Relaxed crystal structures

SrBe2Ge2 (P4/nmm), relaxed in r2SCAN:
{"group": "P4/nmm", "origin": 2, "cell": {"a": 4.132, "c": 9.992}, "sites": [["Sr", "2c", 0.25, 0.25, 0.2457], ["Be", "2a", 0.75, 0.25, 0], ["Be", "2c", 0.25, 0.25, 0.6323], ["Ge", "2b", 0.75, 0.25, 0.5], ["Ge", "2c", 0.25, 0.25, 0.8712]]}

SrTl4 (I4/m), relaxed in PBEsol:
{"group": "I4/m", "cell": {"a": 7.759, "c": 4.858}, "sites": [["Sr", "2a", 0, 0, 0], ["Tl", "8h", 0.1934, 0.4122, 0]]}

SrCu2As2 (P4/nmm), relaxed in r2SCAN:
{"group": "P4/nmm", "origin": 2, "cell": {"a": 4.302, "c": 10.046}, "sites": [["Sr", "2c", 0.25, 0.25, 0.2453], ["Cu", "2a", 0.75, 0.25, 0], ["Cu", "2c", 0.25, 0.25, 0.6253], ["As", "2b", 0.75, 0.25, 0.5], ["As", "2c", 0.25, 0.25, 0.8689]]}

SrZn2Sn2 (I4/mmm), relaxed in PBEsol:
{"group": "I4/mmm", "cell": {"a": 4.552, "c": 11.387}, "sites": [["Sr", "2a", 0, 0, 0], ["Sn", "4d", 0, 0.5, 0.25], ["Zn", "4e", 0, 0, 0.3947]]}

SrCu2As2 (I4/mmm), relaxed in r2SCAN:
{"group": "I4/mmm", "cell": {"a": 4.484, "c": 9.543}, "sites": [["Sr", "2a", 0, 0, 0], ["As", "4d", 0, 0.5, 0.25], ["Cu", "4e", 0, 0, 0.3643]]}

SrZn2Ge2 (I4/mmm), relaxed in r2SCAN:
{"group": "I4/mmm", "cell": {"a": 4.376, "c": 10.69}, "sites": [["Sr", "2a", 0, 0, 0], ["Ge", "4d", 0, 0.5, 0.25], ["Zn", "4e", 0, 0, 0.3845]]}

SrHg2Sn2 (I4/mmm), relaxed in PBEsol:
{"group": "I4/mmm", "cell": {"a": 4.715, "c": 12.485}, "sites": [["Sr", "2a", 0, 0, 0], ["Sn", "4d", 0, 0.5, 0.25], ["Hg", "4e", 0, 0, 0.3915]]}

SrCaCu4As4 (P4mm), relaxed in r2SCAN:
{"group": "P4mm", "cell": {"a": 4.248, "c": 10.039}, "sites": [["Sr", "1a", 0, 0, 0.252], ["Ca", "1b", 0.5, 0.5, 0.7622], ["Cu", "2c", 0.5, 0, 0.0022], ["As", "2c", 0.5, 0, 0.51], ["Cu", "1a", 0, 0, 0.6358], ["As", "1a", 0, 0, 0.8719], ["Cu", "1b", 0.5, 0.5, 0.3798], ["As", "1b", 0.5, 0.5, 0.137]]}

BaSrCu4As4 (P4mm), relaxed in r2SCAN:
{"group": "P4mm", "cell": {"a": 4.372, "c": 10.074}, "sites": [["Sr", "1a", 0, 0, 0.24], ["Ba", "1b", 0.5, 0.5, 0.749], ["Cu", "2c", 0.5, 0, 0.0001], ["As", "2c", 0.5, 0, 0.4898], ["Cu", "1a", 0, 0, 0.6127], ["As", "1a", 0, 0, 0.8697], ["Cu", "1b", 0.5, 0.5, 0.3709], ["As", "1b", 0.5, 0.5, 0.1268]]}
